Relaxed structures from a DFT study of Ge on N's site at the I2 stacking fault on (0001) in InN (P63mc)

They can include metastable forms and reference structures, such as a clean host or a free molecule. Learned potentials proposed many of the starting structures, and made any amorphous part.

A guest at one site (GeIn96N95, charge -1), relaxed in r2SCAN:
192
Lattice="10.6427 -6.1446 0 0 12.2892 0 -1.7738 -1.0241 22.9259" pbc="T T T"
N 5.328 -3.076 2.137
N 8.863 -3.068 2.129
N -0.001 -0.001 2.146
N 3.551 -0.001 2.141
N 7.101 -0.003 2.138
N 1.775 3.075 2.141
N 5.329 3.076 2.125
N 8.862 3.069 2.137
N 7.089 6.14 2.137
N 0 6.152 2.137
N 3.548 6.151 2.138
N 1.775 9.209 2.129
In 8.858 -5.114 2.817
In 3.548 -2.06 2.818
In 7.094 -2.047 2.842
In 1.776 1.025 2.833
In 5.332 1.031 2.817
In 8.869 1.024 2.842
In -0.01 4.102 2.818
In 3.559 4.102 2.817
In 7.096 4.097 2.842
In 1.774 7.167 2.842
In 5.322 7.168 2.842
In 0.001 10.228 2.817
N 8.847 -5.107 4.973
N 3.547 -2.074 4.973
N 7.093 -2.046 5.005
N 1.775 1.024 5.005
N 5.344 1.038 4.973
N 8.87 1.024 5.004
N -0.022 4.108 4.973
N 3.571 4.108 4.973
N 7.099 4.098 5.005
N 1.774 7.165 5.005
N 5.322 7.169 5.004
N 0.001 10.215 4.973
In -0.034 -0.02 5.626
In 3.584 -0.02 5.628
In 1.775 3.113 5.628
In 5.321 -3.074 5.706
In 8.868 -3.072 5.705
In 7.097 0.001 5.706
In 5.323 3.073 5.706
In 8.87 3.071 5.706
In -0.001 6.144 5.706
In 3.55 6.144 5.706
In 7.095 6.146 5.706
In 1.774 9.215 5.705
N -0.06 -0.035 7.768
N 3.609 -0.035 7.769
N 1.775 3.142 7.769
N 5.321 -3.073 7.866
N 8.87 -3.073 7.87
N 7.097 0.001 7.866
N 5.321 3.072 7.871
N 8.87 3.071 7.866
N 0 6.144 7.866
N 3.55 6.144 7.866
N 7.095 6.145 7.866
N 1.774 9.217 7.87
In 1.774 1.024 8.272
In 8.876 -5.122 8.58
In 3.545 -2.042 8.58
In 7.092 -2.046 8.57
In 5.316 1.023 8.581
In 8.87 1.024 8.565
In 0.005 4.09 8.58
In 3.544 4.091 8.581
In 7.099 4.098 8.571
In 1.775 7.164 8.57
In 5.322 7.169 8.565
In 0.003 10.247 8.58
N 7.062 -2.029 10.743
Ge 1.777 1.025 10.741
N 8.871 1.022 10.73
N 7.129 4.115 10.744
N 1.775 7.13 10.743
N 5.321 7.17 10.73
N 8.75 -5.107 10.751
N 3.594 -2.155 10.752
N 5.442 1.037 10.752
N -0.069 4.188 10.752
N 3.62 4.193 10.752
N -0.047 10.13 10.751
In 5.287 -1.004 11.448
In 1.775 5.079 11.448
In 8.904 5.14 11.448
In 7.025 -4.059 11.46
In 8.803 -0.984 11.459
In 7.167 2.085 11.459
In 5.39 5.163 11.46
In -0.002 8.112 11.46
In 3.55 8.115 11.459
In 1.771 -1.291 11.553
In -0.232 2.178 11.553
In 3.781 2.183 11.551
N 7.07 -4.077 13.64
N 5.31 -1.018 13.629
N 8.84 -1.013 13.64
N 7.121 2.067 13.641
N 1.774 5.106 13.629
N 5.352 5.132 13.641
N 8.882 5.127 13.629
N 0.005 8.16 13.641
N 3.543 8.161 13.64
N 1.774 -1.104 13.737
N -0.069 2.087 13.737
N 3.617 2.088 13.737
In 5.293 -3.065 14.331
In 0.013 0.007 14.32
In 3.535 0.007 14.318
In 7.074 0.02 14.33
In 1.774 3.056 14.318
In 8.899 3.08 14.332
In -0.007 6.115 14.331
In 3.556 6.115 14.33
In 7.117 6.165 14.332
In 8.81 -3.039 14.391
In 5.381 3.106 14.391
In 1.774 9.148 14.391
N 5.312 -3.071 16.504
N 8.848 -3.061 16.55
N 0.001 0 16.501
N 3.546 0 16.499
N 7.089 0.007 16.502
N 1.774 3.07 16.499
N 8.88 3.074 16.504
N -0.003 6.135 16.504
N 3.551 6.135 16.502
N 7.103 6.152 16.504
N 1.774 9.191 16.55
N 5.343 3.084 16.55
In 7.081 -4.096 17.206
In 1.774 -1.028 17.176
In 5.315 -1.02 17.187
In 8.86 -1.012 17.204
In -0.003 2.049 17.176
In 3.551 2.049 17.175
In 7.112 2.049 17.204
In 1.774 5.112 17.187
In 5.331 5.133 17.204
In 8.876 5.124 17.191
In -0.006 8.179 17.206
In 3.554 8.178 17.204
N 7.091 -4.098 19.371
N 1.774 -1.025 19.351
N 5.322 -1.024 19.356
N 8.867 -1.02 19.368
N -0.001 2.048 19.351
N 3.548 2.048 19.35
N 7.102 2.047 19.368
N 1.775 5.12 19.356
N 5.324 5.126 19.368
N 8.869 5.12 19.36
N -0.003 8.189 19.371
N 3.55 8.188 19.368
In 5.319 -3.069 20.05
In 8.871 -3.073 20.041
In 0.003 0.001 20.041
In 3.545 0.001 20.038
In 1.774 3.069 20.038
In 5.321 3.072 20.035
In 0.002 6.14 20.05
In 1.775 9.218 20.041
In 7.092 0 20.051
In 8.87 3.075 20.055
In 3.546 6.141 20.051
In 7.099 6.144 20.055
N 5.319 -3.07 22.211
N 8.87 -3.071 22.209
N 0.001 0 22.21
N 3.548 -0.001 22.207
N 7.094 0 22.214
N 1.773 3.073 22.207
N 5.323 3.073 22.201
N 8.868 3.073 22.22
N 0.001 6.141 22.211
N 3.547 6.143 22.214
N 7.096 6.143 22.22
N 1.776 9.217 22.209
In 7.094 -4.093 22.895
In -1.771 -1.023 22.907
In 1.775 -1.024 22.9
In 5.322 -1.024 22.902
In 8.869 -1.022 22.901
In 0.001 2.049 22.9
In 3.551 2.05 22.89
In 7.091 2.048 22.901
In 1.774 5.12 22.902
In 5.319 5.116 22.901
In 0.002 8.189 22.895
In 3.55 8.191 22.901

A guest at one site (GeIn96N95, charge -1), relaxed in r2SCAN:
192
Lattice="10.6427 -6.1446 0 0 12.2892 0 -1.7738 -1.0241 22.9259" pbc="T T T"
N 3.55 -0.001 2.146
N 7.096 -0.001 2.146
N 1.775 3.075 2.146
N 5.323 3.073 2.14
N 8.867 3.073 2.139
N 3.548 6.146 2.146
N 7.095 6.142 2.139
N 5.322 -3.072 2.153
N 8.87 -3.073 2.151
N -0.003 -0.002 2.16
N 0.001 6.144 2.153
N 1.774 9.218 2.151
In 8.862 -5.12 2.838
In 3.548 -2.049 2.839
In 7.096 -2.05 2.838
In 1.775 1.025 2.833
In 5.323 1.025 2.833
In 8.871 1.028 2.833
In -0.001 4.097 2.839
In 3.55 4.097 2.833
In 7.097 4.098 2.835
In 1.773 7.17 2.838
In 5.325 7.168 2.833
In -0.003 10.235 2.838
N 8.858 -5.117 4.999
N 3.548 -2.055 5.001
N 7.097 -2.057 4.999
N 1.77 1.022 4.998
N 5.327 1.022 4.998
N 8.878 1.028 4.995
N -0.006 4.1 5.001
N 3.549 4.102 4.998
N 7.102 4.1 4.997
N 1.767 7.175 4.999
N 5.329 7.174 4.995
N -0.003 10.23 4.999
In 5.323 -3.071 5.705
In 8.87 -3.074 5.707
In -0.014 -0.008 5.672
In 3.548 -0.006 5.68
In 7.11 -0.008 5.674
In 1.769 3.076 5.68
In 5.328 3.076 5.68
In 8.867 3.07 5.707
In 0.002 6.145 5.705
In 7.092 6.144 5.707
In 3.549 6.161 5.674
In 1.773 9.219 5.707
N -0.034 -0.02 7.824
N 3.548 -0.004 7.839
N 7.13 -0.02 7.826
N 1.771 3.075 7.839
N 5.326 3.075 7.839
N 3.548 6.185 7.826
N 5.324 -3.064 7.868
N 8.876 -3.079 7.869
N 8.862 3.066 7.869
N 0.009 6.142 7.868
N 7.086 6.141 7.869
N 1.772 9.226 7.869
In 1.741 1.005 8.484
In 5.355 1.005 8.485
In 3.548 4.134 8.485
In 8.865 -5.128 8.571
In 3.548 -2.041 8.576
In 7.103 -2.049 8.571
In 8.874 1.017 8.572
In 0.006 4.093 8.576
In 7.089 4.093 8.578
In 1.778 7.176 8.571
In 5.318 7.176 8.572
In -0.008 10.241 8.571
N 1.715 0.99 10.63
N 5.381 0.99 10.631
N 3.548 4.164 10.631
N 8.867 -5.125 10.737
N 3.548 -2.045 10.747
N 7.1 -2.047 10.737
N 8.871 1.019 10.738
N 0.003 4.095 10.747
N 7.092 4.094 10.748
N 1.777 7.172 10.737
N 5.318 7.172 10.738
N -0.005 10.242 10.737
In 3.547 2.048 11.146
In 7.095 -4.096 11.438
In 0 8.193 11.438
In 1.773 -1.016 11.453
In 5.322 -1.015 11.454
In 8.87 -1.025 11.457
In 0.007 2.043 11.453
In 7.088 2.043 11.455
In 1.782 5.116 11.454
In 5.314 5.117 11.455
In 8.868 5.12 11.457
In 3.548 8.193 11.457
N 7.094 -4.095 13.602
N 1.72 -1.132 13.625
N 5.373 -1.128 13.625
N 8.84 -1.007 13.632
Ge 3.55 2.049 13.606
N -0.12 2.055 13.625
N 7.216 2.055 13.625
N 8.898 5.137 13.632
N 1.709 5.217 13.625
N 5.388 5.222 13.625
N 0.001 8.191 13.602
N 3.548 8.159 13.632
In 5.329 -3.145 14.335
In 8.8 -3.043 14.335
In 0.033 0.019 14.333
In 7.062 0.02 14.333
In 8.939 3.101 14.335
In 3.548 6.105 14.333
In -0.059 6.188 14.335
In 7.156 6.191 14.335
In 1.765 9.142 14.335
In 3.545 -0.269 14.41
In 1.54 3.204 14.41
In 5.556 3.208 14.41
N 5.324 -3.088 16.51
N 8.854 -3.067 16.51
N 0.002 0.001 16.51
N 7.093 0.001 16.51
N 8.885 3.078 16.51
N 3.548 6.142 16.51
N -0.012 6.155 16.51
N 7.108 6.156 16.51
N 1.771 9.201 16.51
N 3.547 -0.073 16.587
N 1.71 3.108 16.587
N 5.385 3.109 16.588
In 3.548 2.048 17.083
In 7.095 -4.096 17.214
In 1.751 -1.046 17.227
In 5.343 -1.046 17.226
In 8.867 -1.023 17.198
In -0.03 2.039 17.227
In 7.126 2.04 17.226
In 8.871 5.122 17.198
In 1.766 5.15 17.226
In 5.33 5.151 17.226
In 0 8.192 17.214
In 3.548 8.19 17.198
N 3.547 2.048 19.298
N 7.095 -4.096 19.38
N 1.761 -1.031 19.393
N 5.334 -1.032 19.391
N 8.871 -1.025 19.37
N -0.013 2.041 19.393
N 7.109 2.041 19.392
N 1.773 5.135 19.391
N 5.322 5.136 19.392
N 8.868 5.12 19.37
N 0 8.193 19.38
N 3.548 8.195 19.37
In 3.548 0.012 20.021
In 1.784 3.066 20.021
In 5.311 3.066 20.018
In 5.32 -3.077 20.067
In 8.866 -3.068 20.067
In -0.006 -0.004 20.072
In 7.101 -0.004 20.069
In 8.873 3.077 20.067
In -0.005 6.145 20.067
In 7.101 6.145 20.067
In 3.547 6.152 20.069
In 1.776 9.212 20.067
N 5.321 -3.075 22.231
N 8.868 -3.07 22.231
N -0.002 -0.001 22.237
N 3.548 0.003 22.201
N 7.097 -0.001 22.233
N 1.777 3.071 22.201
N 5.318 3.07 22.197
N 8.871 3.075 22.231
N -0.002 6.145 22.231
N 3.547 6.146 22.233
N 7.099 6.145 22.231
N 1.775 9.215 22.231
In 7.096 -4.096 22.915
In -1.774 -1.024 22.923
In 1.78 -1.022 22.904
In 5.316 -1.022 22.904
In 8.868 -1.024 22.918
In 3.548 2.049 22.897
In 0.006 2.053 22.904
In 7.089 2.052 22.899
In 1.774 5.115 22.904
In 5.322 5.113 22.899
In 0 8.193 22.915
In 3.548 8.192 22.918

A guest at one site (GeIn96N95, charge -1), relaxed in r2SCAN:
192
Lattice="10.6427 -6.1446 0 0 12.2892 0 -1.7738 -1.0241 22.9259" pbc="T T T"
N 5.32 -3.069 2.145
N 8.869 -3.043 2.109
N 0.001 0.002 2.128
N 3.574 -0.011 2.108
N 7.096 0.001 2.143
N 1.776 3.102 2.108
N 5.325 3.075 2.145
N 8.846 3.059 2.109
N 0.001 6.143 2.145
N 3.548 6.146 2.143
N 7.072 6.133 2.109
N 1.798 9.203 2.109
In 8.837 -5.1 2.752
In 3.544 -2.044 2.848
In 7.094 -2.045 2.844
In 1.808 1.045 2.752
In 5.325 1.027 2.844
In 8.87 1.023 2.843
In 0.001 4.092 2.848
In 3.551 4.099 2.844
In 7.101 4.101 2.848
In 1.775 7.168 2.844
In 5.32 7.171 2.843
In 0.001 10.205 2.753
N 8.815 -5.088 4.889
N 1.831 1.058 4.888
N 0.001 10.179 4.889
N 3.528 -2.035 5.016
N 7.088 -2.047 5.005
N 5.328 1.033 5.004
N 8.874 1.017 5.004
N 0.002 4.074 5.016
N 3.558 4.099 5.004
N 7.117 4.11 5.017
N 1.771 7.162 5.005
N 5.318 7.178 5.004
In 0.002 0.002 5.41
In 5.307 -3.062 5.705
In 8.857 -3.091 5.713
In 3.538 0.023 5.713
In 7.097 0.001 5.7
In 1.789 3.054 5.713
In 5.338 3.083 5.705
In 8.894 3.072 5.713
In 0.001 6.128 5.705
In 3.549 6.146 5.7
In 7.107 6.168 5.713
In 1.751 9.218 5.713
N 5.28 -3.047 7.872
N 8.792 -2.987 7.879
Ge 0.003 0.002 7.882
N 3.666 0.026 7.879
N 7.097 -0.001 7.86
N 8.833 2.959 7.879
N 5.364 3.097 7.872
N 1.855 3.162 7.879
N 0.001 6.097 7.872
N 3.547 6.148 7.86
N 6.979 6.17 7.879
N 1.809 9.108 7.879
In 3.501 -2.019 8.559
In 7.025 -2.009 8.582
In 8.871 0.941 8.583
In 5.395 1.067 8.582
In 0.002 4.042 8.559
In 3.621 4.139 8.582
In 7.143 4.124 8.56
In 1.773 7.089 8.582
In 5.25 7.212 8.583
In 8.638 -4.99 8.695
In 2.006 1.158 8.694
In -0.003 9.976 8.695
N 3.53 -2.038 10.743
N 0.001 4.075 10.743
N 7.114 4.107 10.743
N 7.065 -2.037 10.762
N 5.348 1.045 10.763
N 8.875 0.991 10.763
N 3.58 4.109 10.763
N 1.768 7.136 10.763
N 5.296 7.19 10.763
N 8.8 -5.081 10.872
N 1.845 1.065 10.873
N 0 10.161 10.873
In 7.034 -4.061 11.523
In 8.865 -1.057 11.451
In 1.762 -1.017 11.457
In 5.296 -1.004 11.45
In 0.001 2.033 11.456
In 3.611 2.085 11.523
In 7.126 2.06 11.452
In 1.779 5.088 11.45
In 5.348 5.141 11.452
In 8.881 5.127 11.459
In 0 8.121 11.523
In 3.517 8.205 11.451
N 1.774 -1.026 13.643
N 5.313 -1.017 13.628
N 8.866 -1.038 13.63
N 0 2.047 13.643
N 7.107 2.051 13.63
N 1.777 5.107 13.628
N 5.331 5.128 13.63
N 8.868 5.119 13.645
N 3.536 8.195 13.63
N 7.069 -4.083 13.687
N 3.575 2.063 13.687
N 0 8.162 13.687
In 5.295 -3.058 14.344
In 8.868 -3.081 14.335
In 0 -0.002 14.332
In 3.543 0.003 14.333
In 7.095 -0.001 14.315
In 1.775 3.064 14.333
In 5.349 3.087 14.346
In 8.876 3.073 14.337
In 0.001 6.113 14.344
In 3.548 6.143 14.315
In 7.101 6.148 14.337
In 1.767 9.218 14.335
N 5.312 -3.068 16.507
N 8.868 -3.076 16.503
N -0.001 -0.002 16.502
N 3.546 -0.001 16.499
N 7.094 -0.001 16.486
N 1.773 3.07 16.499
N 5.331 3.077 16.51
N 8.87 3.071 16.504
N 0 6.133 16.507
N 3.548 6.142 16.486
N 7.096 6.144 16.504
N 1.772 9.216 16.503
In 7.09 -4.095 17.181
In 1.774 -1.025 17.187
In 5.321 -1.02 17.185
In 8.864 -1.028 17.183
In 0.001 2.046 17.187
In 3.551 2.049 17.175
In 7.1 2.043 17.189
In 1.778 5.116 17.186
In 5.321 5.126 17.189
In 8.869 5.119 17.189
In -0.001 8.186 17.181
In 3.543 8.188 17.183
N 7.091 -4.095 19.348
N 5.321 -1.023 19.348
N 8.866 -1.023 19.345
N 3.547 2.047 19.34
N 1.775 5.119 19.348
N -0.001 8.188 19.348
N 3.547 8.189 19.345
N 1.775 -1.023 19.352
N 0.002 2.048 19.352
N 7.096 2.043 19.353
N 5.318 5.123 19.353
N 8.868 5.12 19.356
In 5.316 -3.071 20.037
In 8.867 -3.07 20.031
In 0.001 0 20.041
In 3.55 0.003 20.038
In 7.095 -0.006 20.044
In 1.778 3.072 20.038
In 5.318 3.07 20.03
In 8.87 3.069 20.04
In -0.001 6.138 20.037
In 3.543 6.146 20.044
In 7.093 6.146 20.04
In 1.775 9.214 20.031
N 5.312 -3.067 22.199
N 8.868 -3.065 22.19
N 0.005 0.003 22.206
N 3.555 0.006 22.2
N 7.096 -0.009 22.204
N 1.782 3.077 22.2
N 5.315 3.069 22.189
N 8.869 3.067 22.206
N -0.001 6.135 22.199
N 7.09 6.148 22.206
N 3.539 6.15 22.204
N 1.78 9.214 22.19
In 3.547 -4.095 22.908
In 7.094 -4.081 22.88
In 1.786 -1.03 22.879
In 5.32 -1.024 22.907
In 3.549 2.05 22.908
In 7.083 2.042 22.88
In 0.001 2.063 22.879
In -1.773 5.12 22.908
In 1.773 5.121 22.907
In 5.309 5.114 22.88
In 8.869 5.121 22.886
In 0.012 8.185 22.88

A guest at one site (GeIn96N95, charge -1), relaxed in r2SCAN:
192
Lattice="10.6427 -6.1446 0 0 12.2892 0 -1.7738 -1.0241 22.9259" pbc="T T T"
In 5.33 -3.074 0.004
In 8.863 -3.068 0.01
In 7.101 -0.006 0.001
In 5.329 3.076 0.009
In 8.863 3.07 0.004
In 7.091 6.139 0.004
In 0.003 6.151 0.004
In 3.546 6.151 0.001
In 1.775 9.209 0.01
N 0.004 0.001 2.137
N 3.548 0 2.136
N 1.775 3.071 2.136
N 5.328 -3.074 2.168
N 8.869 -3.07 2.173
N 7.099 -0.003 2.165
N 5.324 3.073 2.172
N 8.866 3.071 2.169
N 0.003 6.149 2.168
N 3.548 6.148 2.165
N 7.093 6.141 2.169
N 1.776 9.214 2.173
In 8.875 -5.124 2.837
In 3.552 -2.043 2.84
In 1.776 1.025 2.83
In 5.319 1.019 2.838
In 0.008 4.096 2.84
In 3.543 4.096 2.838
In 0 10.246 2.837
In 7.097 -2.047 2.858
In 8.869 1.023 2.853
In 7.094 4.095 2.859
In 1.777 7.168 2.858
In 5.321 7.168 2.853
N 8.87 -5.121 5.004
N 3.554 -2.049 5.007
N 7.097 -2.044 5.018
N 1.778 1.025 4.998
N 5.325 1.02 5.004
N 8.866 1.022 5.015
N 0.004 4.101 5.006
N 3.547 4.1 5.004
N 7.092 4.093 5.021
N 1.779 7.166 5.018
N 5.319 7.166 5.015
N 0.001 10.24 5.004
In 5.327 -3.076 5.701
In 8.872 -3.07 5.693
In 0.003 0.001 5.688
In 3.551 0 5.693
In 7.094 0.002 5.715
In 1.776 3.074 5.693
In 5.313 3.066 5.696
In 8.87 3.07 5.697
In 0.001 6.15 5.701
In 3.549 6.141 5.715
In 7.095 6.145 5.697
In 1.778 9.217 5.693
N 0.002 0 7.848
N 5.341 -3.083 7.861
N 8.873 -3.066 7.854
N 3.553 -0.005 7.853
N 7.095 0.001 7.879
N 1.773 3.078 7.853
N 5.302 3.06 7.857
N 8.864 3.071 7.857
N 3.549 6.143 7.879
N 7.092 6.14 7.857
N 0.001 6.165 7.861
N 1.782 9.216 7.854
In 8.867 -5.118 8.535
In 3.566 -2.058 8.537
In 1.779 1.026 8.535
In 0.001 4.116 8.537
In 7.078 4.085 8.535
In 0.002 10.237 8.535
In 7.103 -2.051 8.575
In 5.316 1.02 8.576
In 8.869 1.03 8.577
In 3.542 4.093 8.576
In 1.776 7.176 8.575
In 5.327 7.164 8.577
N 8.866 -5.119 10.697
N 3.585 -2.069 10.693
N 7.108 -2.054 10.744
N 1.778 1.026 10.697
N 5.311 1.016 10.745
N 8.868 1.037 10.746
N 0.001 4.138 10.693
N 3.536 4.09 10.745
N 7.058 4.074 10.692
N 1.775 7.182 10.744
N 5.332 7.161 10.746
N 0.001 10.237 10.697
In 1.806 -1.043 11.35
In 0.001 2.085 11.35
In 8.836 5.101 11.348
In 5.328 -1.034 11.449
In 8.875 -1.015 11.45
In 7.084 2.048 11.45
In 1.769 5.131 11.449
In 5.316 5.11 11.45
In 3.559 8.193 11.45
In 7.109 -4.104 11.457
In 3.535 2.04 11.458
In 0 8.208 11.457
N 1.828 -1.056 13.489
N 0 2.111 13.489
N 8.813 5.088 13.488
N 7.116 -4.109 13.63
N 5.326 -1.037 13.616
N 8.877 -1.015 13.617
N 3.526 2.036 13.631
N 7.082 2.05 13.616
N 1.765 5.131 13.616
N 5.316 5.108 13.616
N 0 8.217 13.63
N 3.56 8.195 13.616
In -0.001 -0.001 14.02
In 5.34 -3.083 14.331
In 8.893 -3.072 14.326
In 3.536 -0.022 14.326
In 7.095 -0.001 14.312
In 1.749 3.073 14.326
In 5.303 3.061 14.331
In 8.856 3.093 14.326
In 3.547 6.144 14.312
In 7.106 6.122 14.326
In 0 6.166 14.331
In 1.786 9.238 14.326
N 5.36 -3.095 16.5
N 8.829 -2.964 16.492
Ge -0.002 -0.001 16.481
N 3.665 -0.02 16.492
N 7.096 -0.002 16.471
N 5.283 3.05 16.5
N 8.793 2.98 16.492
N 1.816 3.184 16.492
N 3.547 6.146 16.472
N 6.977 6.124 16.492
N 0 6.189 16.5
N 1.848 9.128 16.492
In 7.141 -4.124 17.184
In 5.393 -1.059 17.197
In 8.864 -0.947 17.197
In 3.502 2.022 17.184
In 7.03 2.003 17.197
In 5.25 5.086 17.197
In 1.779 5.199 17.197
In -0.001 8.246 17.184
In 3.612 8.15 17.197
In 2.004 -1.154 17.293
In 0.003 2.312 17.293
In 8.639 4.987 17.293
N 7.101 -4.1 19.365
N 5.337 -1.031 19.373
N 8.867 -1.008 19.372
N 3.543 2.045 19.365
N 7.082 2.037 19.373
N 1.777 5.137 19.373
N 5.306 5.114 19.373
N 0 8.199 19.365
N 3.561 8.182 19.372
N 1.837 -1.06 19.465
N 0.001 2.12 19.465
N 8.806 5.084 19.466
In 0 -0.001 19.96
In 5.327 -3.076 20.058
In 8.844 -3.049 20.091
In 3.581 0.01 20.091
In 7.096 0 20.075
In 8.861 3.038 20.092
In 1.8 3.096 20.091
In 5.317 3.069 20.058
In 3.548 6.145 20.075
In 0 6.15 20.058
In 7.062 6.154 20.092
In 1.782 9.183 20.091
N 5.322 -3.072 22.229
N 0.001 0 22.171
N 7.096 0 22.241
N 5.323 3.072 22.23
N 0.001 6.144 22.229
N 3.549 6.145 22.241
N 8.856 -3.063 22.256
N 3.563 0.007 22.256
N 1.788 3.081 22.256
N 8.869 3.055 22.258
N 7.081 6.152 22.258
N 1.776 9.2 22.256
In -1.764 -1.019 22.884
In 1.766 -1.02 22.884
In 0.001 2.038 22.884

A guest at one site (GeIn96N95, charge -1), relaxed in r2SCAN:
192
Lattice="10.6427 -6.1446 0 0 12.2892 0 -1.7738 -1.0241 22.9259" pbc="T T T"
Ge 0.002 0.002 2.133
N 7.096 -0.001 2.134
N 3.547 6.147 2.134
N 5.284 -3.05 2.158
N 8.796 -2.982 2.155
N 3.666 0.02 2.155
N 8.826 2.962 2.154
N 5.359 3.095 2.158
N 1.849 3.166 2.155
N 0 6.102 2.158
N 6.977 6.164 2.154
N 1.815 9.11 2.155
In 3.504 -2.022 2.845
In 0 4.047 2.846
In 7.138 4.122 2.845
In 7.031 -2.006 2.858
In 8.864 0.946 2.858
In 5.393 1.059 2.858
In 3.613 4.142 2.858
In 1.778 7.093 2.858
In 5.251 7.204 2.858
In 8.64 -4.991 2.952
In 2.002 1.157 2.952
In -0.003 9.979 2.952
N 3.543 -2.045 5.026
N 7.082 -2.038 5.033
N 5.337 1.031 5.033
N 8.867 1.009 5.033
N 0 4.092 5.026
N 3.561 4.108 5.033
N 7.099 4.099 5.026
N 1.775 7.153 5.033
N 5.306 7.176 5.033
N 8.807 -5.085 5.123
N 1.836 1.061 5.125
N -0.001 10.17 5.123
In 0 0.001 5.622
In 5.317 -3.069 5.72
In 7.095 0 5.735
In 5.326 3.076 5.721
In 0 6.14 5.72
In 3.547 6.146 5.735
In 8.861 -3.039 5.751
In 3.581 -0.009 5.751
In 8.843 3.05 5.752
In 1.782 3.107 5.751
In 7.062 6.135 5.752
In 1.798 9.195 5.751
N -0.001 0.001 7.83
N 5.323 -3.072 7.892
N 8.869 -3.056 7.914
N 3.562 -0.007 7.914
N 7.096 0 7.9
N 1.774 3.09 7.914
N 5.32 3.073 7.892
N 8.855 3.066 7.916
N 0 6.148 7.892
N 3.547 6.146 7.9
N 7.082 6.137 7.916
N 1.787 9.211 7.914
In 8.878 -5.125 8.548
In 1.765 1.02 8.545
In 0 10.252 8.548
In 3.554 -2.051 8.598
In 7.09 -2.046 8.592
In 5.326 1.028 8.592
In 8.87 1.02 8.592
In 0 4.105 8.598
In 3.553 4.1 8.592
In 7.088 4.093 8.602
In 1.772 7.165 8.592
In 5.318 7.173 8.592
N 8.871 -5.121 10.733
N 1.769 1.024 10.728
N -0.001 10.246 10.733
N 3.549 -2.047 10.767
N 7.092 -2.047 10.762
N 5.323 1.027 10.762
N 8.868 1.025 10.761
N -0.001 4.101 10.767
N 3.549 4.1 10.762
N 7.091 4.097 10.771
N 1.771 7.169 10.762
N 5.319 7.171 10.761
In 7.1 -4.099 11.445
In 1.769 -1.019 11.44
In 0 2.045 11.44
In 3.539 2.046 11.44
In 8.872 5.125 11.443
In -0.002 8.202 11.445
In 5.32 -1.021 11.457
In 8.867 -1.022 11.455
In 7.095 2.048 11.46
In 1.774 5.122 11.457
In 5.319 5.124 11.46
In 3.546 8.194 11.455
N 7.095 -4.096 13.618
N 1.773 -1.02 13.613
N 5.321 -1.022 13.624
N 8.867 -1.02 13.621
N 0.001 2.049 13.613
N 3.542 2.047 13.609
N 7.094 2.047 13.629
N 1.773 5.123 13.624
N 5.318 5.124 13.629
N 8.869 5.123 13.618
N -0.002 8.196 13.618
N 3.548 8.193 13.621
In 5.319 -3.07 14.316
In 8.87 -3.069 14.307
In 0.001 0.003 14.314
In 3.548 0.003 14.314
In 7.094 -0.003 14.322
In 1.775 3.074 14.314
In 5.313 3.07 14.309
In 8.868 3.075 14.317
In -0.002 6.146 14.316
In 3.542 6.149 14.322
In 7.095 6.146 14.317
In 1.775 9.22 14.307
N 5.313 -3.067 16.477
N 8.869 -3.064 16.465
N 0.005 0.004 16.48
N 3.554 0.006 16.475
N 7.095 -0.009 16.481
N 1.781 3.078 16.475
N 5.312 3.069 16.466
N 8.869 3.069 16.482
N -0.001 6.138 16.477
N 7.09 6.149 16.482
N 3.538 6.151 16.481
N 1.78 9.215 16.465
In 7.095 -4.08 17.156
In 1.786 -1.029 17.156
In 5.32 -1.023 17.185
In 8.869 -1.024 17.185
In 3.546 2.049 17.185
In 7.082 2.042 17.156
In 0.001 2.064 17.156
In 1.772 5.121 17.185
In 5.308 5.115 17.156
In 8.869 5.122 17.164
In 0.012 8.187 17.156
In 3.547 8.196 17.185
N 7.094 -4.066 19.31
N 1.8 -1.036 19.31
N 5.321 -1.023 19.347
N 8.869 -1.025 19.347
N 3.549 2.05 19.347
N 7.07 2.034 19.31
N 0.002 2.079 19.31
N 1.774 5.121 19.347
N 5.296 5.108 19.31
N 8.87 5.122 19.331
N 0.025 8.178 19.31
N 3.546 8.195 19.347
In 5.319 -3.07 20.048
In 0.036 0.022 19.952
In 3.55 0.003 20.049
In 7.096 -0.001 20.047
In 8.869 3.033 19.951
In 1.776 3.074 20.049
In 5.325 3.075 20.05
In 0 6.143 20.048
In 3.546 6.147 20.047
In 7.06 6.166 19.951
In 8.869 -3.075 20.05
In 1.771 9.22 20.05
N 0.059 0.035 22.086
N 8.869 3.006 22.086
N 7.037 6.179 22.086
N 5.313 -3.072 22.209
N 8.869 -3.092 22.218
N 3.552 0.009 22.209
N 7.1 -0.007 22.208
N 1.783 3.073 22.209
N 5.339 3.084 22.218
N -0.005 6.138 22.209
N 3.543 6.154 22.208
N 1.756 9.228 22.218
In 8.869 5.122 22.593
In 3.534 -4.087 22.914
In 7.085 -4.115 22.915
In 1.763 -1.004 22.916
In 5.322 -1.023 22.901
In 0.011 2.03 22.916
In 7.118 2.049 22.914
In 3.562 2.058 22.914
In -1.774 5.105 22.914
In 1.774 5.122 22.901
In 5.333 5.141 22.914
In -0.022 8.195 22.915
